Relaxed structures: Mo2Ga2C

In Mo2Ga2C, one Ga atom in 16 was replaced by Al or Sn. All runs used one cell of 40 atoms, in which the atoms and the lattice relaxed.

Mo2Ga2C (P63/mmc), relaxed in PBEsol:
{"group": "P6_3/mmc", "cell": {"a": 3.011, "c": 18.025}, "sites": [["C", "2a", 0, 0, 0], ["Ga", "4f", "1/3", "2/3", 0.1819], ["Mo", "4f", "1/3", "2/3", 0.5656]]}

Mo2Ga2C (P63/mmc), relaxed in r2SCAN+D3(BJ)-ATM:
{"group": "P6_3/mmc", "cell": {"a": 3.027, "c": 17.997}, "sites": [["C", "2a", 0, 0, 0], ["Ga", "4f", "1/3", "2/3", 0.682], ["Mo", "4f", "1/3", "2/3", 0.0659]]}

Mo2Ga2C (P63/mmc), relaxed in HSE06:
{"group": "P6_3/mmc", "cell": {"a": 3.039, "c": 17.927}, "sites": [["C", "2a", 0, 0, 0], ["Ga", "4f", "1/3", "2/3", 0.1811], ["Mo", "4f", "1/3", "2/3", 0.5641]]}

Al substituting for Ga in Mo2Ga2C (P63/mmc), 1 in 16, relaxed in r2SCAN:
{"group": "P3m1", "cell": {"a": 6.076, "c": 18.041}, "sites": [["Al", "1a", 0, 0, 0.6807], ["C", "1b", "1/3", "2/3", 0.0004], ["C", "1b", "1/3", "2/3", 0.4993], ["C", "3d", 0.3336, 0.1668, 0.4998], ["C", "3d", 0.3336, 0.1668, 0.0003], ["Ga", "1a", 0, 0, 0.8187], ["Ga", "1c", "2/3", "1/3", 0.182], ["Ga", "1c", "2/3", "1/3", 0.318], ["Ga", "3d", 0.0003, 0.5002, 0.8183], ["Ga", "3d", 0.0009, 0.5005, 0.6817], ["Ga", "3d", 0.1665, 0.3331, 0.3181], ["Ga", "3d", 0.1666, 0.3333, 0.182], ["Mo", "1a", 0, 0, 0.0658], ["Mo", "1a", 0, 0, 0.4343], ["Mo", "1c", "2/3", "1/3", 0.5655], ["Mo", "1c", "2/3", "1/3", 0.9345], ["Mo", "3d", 0.1667, 0.3335, 0.9349], ["Mo", "3d", 0.1669, 0.3338, 0.5654], ["Mo", "3d", 0.5001, 0.0002, 0.0659], ["Mo", "3d", 0.5001, 0.0002, 0.4341]]}

Al substituting for Ga in Mo2Ga2C (P63/mmc), 1 in 16, relaxed in PBEsol:
{"group": "P3m1", "cell": {"a": 6.016, "c": 18.062}, "sites": [["Al", "1a", 0, 0, 0.681], ["C", "1b", "1/3", "2/3", 0.0004], ["C", "1b", "1/3", "2/3", 0.4994], ["C", "3d", 0.3336, 0.1668, 0.4998], ["C", "3d", 0.3336, 0.1668, 0.0002], ["Ga", "1a", 0, 0, 0.8188], ["Ga", "1c", "2/3", "1/3", 0.1821], ["Ga", "1c", "2/3", "1/3", 0.3179], ["Ga", "3d", 0.0003, 0.5001, 0.8181], ["Ga", "3d", 0.0011, 0.5005, 0.6817], ["Ga", "3d", 0.1666, 0.3331, 0.318], ["Ga", "3d", 0.1667, 0.3333, 0.1821], ["Mo", "1a", 0, 0, 0.0658], ["Mo", "1a", 0, 0, 0.4342], ["Mo", "1c", "2/3", "1/3", 0.5656], ["Mo", "1c", "2/3", "1/3", 0.9344], ["Mo", "3d", 0.1668, 0.3335, 0.9348], ["Mo", "3d", 0.167, 0.334, 0.5654], ["Mo", "3d", 0.5001, 0.0001, 0.434], ["Mo", "3d", 0.5001, 0.0002, 0.0659]]}

Al substituting for Ga in Mo2Ga2C (P63/mmc), 1 in 16, relaxed in r2SCAN+D3(BJ)-ATM:
{"group": "P3m1", "cell": {"a": 6.047, "c": 18.035}, "sites": [["Al", "1a", 0, 0, 0.6809], ["C", "1b", "1/3", "2/3", 0.0004], ["C", "1b", "1/3", "2/3", 0.4993], ["C", "3d", 0.3336, 0.1668, 0.4998], ["C", "3d", 0.3336, 0.1668, 0.0002], ["Ga", "1a", 0, 0, 0.8185], ["Ga", "1c", "2/3", "1/3", 0.1822], ["Ga", "1c", "2/3", "1/3", 0.3178], ["Ga", "3d", 0.0003, 0.5002, 0.8181], ["Ga", "3d", 0.0009, 0.5005, 0.6819], ["Ga", "3d", 0.1665, 0.3331, 0.3179], ["Ga", "3d", 0.1666, 0.3333, 0.1822], ["Mo", "1a", 0, 0, 0.0662], ["Mo", "1a", 0, 0, 0.4339], ["Mo", "1c", "2/3", "1/3", 0.5659], ["Mo", "1c", "2/3", "1/3", 0.934], ["Mo", "3d", 0.1668, 0.3335, 0.9345], ["Mo", "3d", 0.1669, 0.3339, 0.5657], ["Mo", "3d", 0.5001, 0.0002, 0.4337], ["Mo", "3d", 0.5001, 0.0002, 0.0663]]}

Al substituting for Ga in Mo2Ga2C (P63/mmc), 1 in 16, relaxed in HSE06:
{"group": "P3m1", "cell": {"a": 6.077, "c": 17.945}, "sites": [["Al", "1a", 0, 0, 0.6799], ["C", "1b", "1/3", "2/3", 0.0003], ["C", "1b", "1/3", "2/3", 0.4994], ["C", "3d", 0.3335, 0.1667, 0.4999], ["C", "3d", 0.3336, 0.1668, 0.0002], ["Ga", "1a", 0, 0, 0.8192], ["Ga", "1c", "2/3", "1/3", 0.1812], ["Ga", "1c", "2/3", "1/3", 0.3188], ["Ga", "3d", 0.0004, 0.5002, 0.819], ["Ga", "3d", 0.0008, 0.5004, 0.681], ["Ga", "3d", 0.1666, 0.3332, 0.3188], ["Ga", "3d", 0.1666, 0.3333, 0.1812], ["Mo", "1a", 0, 0, 0.0642], ["Mo", "1a", 0, 0, 0.4358], ["Mo", "1c", "2/3", "1/3", 0.564], ["Mo", "1c", "2/3", "1/3", 0.936], ["Mo", "3d", 0.1667, 0.3335, 0.9363], ["Mo", "3d", 0.1668, 0.3336, 0.564], ["Mo", "3d", 0.5, 0.0001, 0.4356], ["Mo", "3d", 0.5001, 0.0001, 0.0643]]}

Sn substituting for Ga in Mo2Ga2C (P63/mmc), 1 in 16, relaxed in r2SCAN:
{"group": "P3m1", "cell": {"a": 6.123, "c": 17.981}, "sites": [["C", "1b", "1/3", "2/3", 0.0013], ["C", "1b", "1/3", "2/3", 0.4985], ["C", "3d", 0.3334, 0.1667, 0.4986], ["C", "3d", 0.3339, 0.1669, 0.0006], ["Ga", "1a", 0, 0, 0.8265], ["Ga", "1c", "2/3", "1/3", 0.1816], ["Ga", "1c", "2/3", "1/3", 0.3178], ["Ga", "3d", 0.001, 0.5005, 0.819], ["Ga", "3d", 0.1665, 0.3329, 0.1815], ["Ga", "3d", 0.1666, 0.3333, 0.3179], ["Ga", "3d", 0.5017, 0.0034, 0.6805], ["Mo", "1a", 0, 0, 0.0653], ["Mo", "1a", 0, 0, 0.4339], ["Mo", "1c", "2/3", "1/3", 0.5638], ["Mo", "1c", "2/3", "1/3", 0.9352], ["Mo", "3d", 0.1671, 0.3343, 0.5638], ["Mo", "3d", 0.1673, 0.3345, 0.936], ["Mo", "3d", 0.5002, 0.0004, 0.434], ["Mo", "3d", 0.5003, 0.0005, 0.0654], ["Sn", "1a", 0, 0, 0.6845]]}

Sn substituting for Ga in Mo2Ga2C (P63/mmc), 1 in 16, relaxed in PBEsol:
{"group": "P3m1", "cell": {"a": 6.068, "c": 17.981}, "sites": [["C", "1b", "1/3", "2/3", 0.0013], ["C", "1b", "1/3", "2/3", 0.4986], ["C", "3d", 0.3334, 0.1667, 0.4986], ["C", "3d", 0.3339, 0.1669, 0.0006], ["Ga", "1a", 0, 0, 0.8264], ["Ga", "1c", "2/3", "1/3", 0.1816], ["Ga", "1c", "2/3", "1/3", 0.3178], ["Ga", "3d", 0.0009, 0.5005, 0.8189], ["Ga", "3d", 0.1665, 0.3329, 0.1816], ["Ga", "3d", 0.1667, 0.3333, 0.3178], ["Ga", "3d", 0.5015, 0.0031, 0.6805], ["Mo", "1a", 0, 0, 0.0652], ["Mo", "1a", 0, 0, 0.434], ["Mo", "1c", "2/3", "1/3", 0.5637], ["Mo", "1c", "2/3", "1/3", 0.9353], ["Mo", "3d", 0.167, 0.3341, 0.5636], ["Mo", "3d", 0.1673, 0.3346, 0.9361], ["Mo", "3d", 0.5001, 0.0002, 0.4341], ["Mo", "3d", 0.5002, 0.0005, 0.0653], ["Sn", "1a", 0, 0, 0.6847]]}

Sn substituting for Ga in Mo2Ga2C (P63/mmc), 1 in 16, relaxed in r2SCAN+D3(BJ)-ATM:
{"group": "P3m1", "cell": {"a": 6.092, "c": 17.978}, "sites": [["C", "1b", "1/3", "2/3", 0.0013], ["C", "1b", "1/3", "2/3", 0.4986], ["C", "3d", 0.3335, 0.1667, 0.4986], ["C", "3d", 0.3339, 0.1669, 0.0006], ["Ga", "1a", 0, 0, 0.8263], ["Ga", "1c", "2/3", "1/3", 0.1818], ["Ga", "1c", "2/3", "1/3", 0.3177], ["Ga", "3d", 0.0011, 0.5005, 0.8188], ["Ga", "3d", 0.1665, 0.3329, 0.1817], ["Ga", "3d", 0.1666, 0.3333, 0.3177], ["Ga", "3d", 0.5016, 0.0032, 0.6807], ["Mo", "1a", 0, 0, 0.0657], ["Mo", "1a", 0, 0, 0.4335], ["Mo", "1c", "2/3", "1/3", 0.5642], ["Mo", "1c", "2/3", "1/3", 0.9347], ["Mo", "3d", 0.1671, 0.3341, 0.5641], ["Mo", "3d", 0.1673, 0.3345, 0.9356], ["Mo", "3d", 0.5001, 0.0002, 0.4336], ["Mo", "3d", 0.5003, 0.0005, 0.0659], ["Sn", "1a", 0, 0, 0.6847]]}

Sn substituting for Ga in Mo2Ga2C (P63/mmc), 1 in 16, relaxed in HSE06:
{"group": "P3m1", "cell": {"a": 6.101, "c": 17.948}, "sites": [["C", "1b", "1/3", "2/3", 0.001], ["C", "1b", "1/3", "2/3", 0.499], ["C", "3d", 0.3336, 0.1668, 0.4987], ["C", "3d", 0.3338, 0.1669, 0.0005], ["Ga", "1a", 0, 0, 0.8267], ["Ga", "1c", "2/3", "1/3", 0.181], ["Ga", "1c", "2/3", "1/3", 0.3185], ["Ga", "3d", 0.0005, 0.5003, 0.8195], ["Ga", "3d", 0.1665, 0.333, 0.1809], ["Ga", "3d", 0.1666, 0.3333, 0.3184], ["Ga", "3d", 0.5016, 0.0033, 0.6799], ["Mo", "1a", 0, 0, 0.0642], ["Mo", "1a", 0, 0, 0.435], ["Mo", "1c", "2/3", "1/3", 0.5629], ["Mo", "1c", "2/3", "1/3", 0.9362], ["Mo", "3d", 0.0001, 0.5001, 0.4351], ["Mo", "3d", 0.1667, 0.3334, 0.563], ["Mo", "3d", 0.1671, 0.3342, 0.9368], ["Mo", "3d", 0.5002, 0.0003, 0.0643], ["Sn", "1a", 0, 0, 0.6839]]}
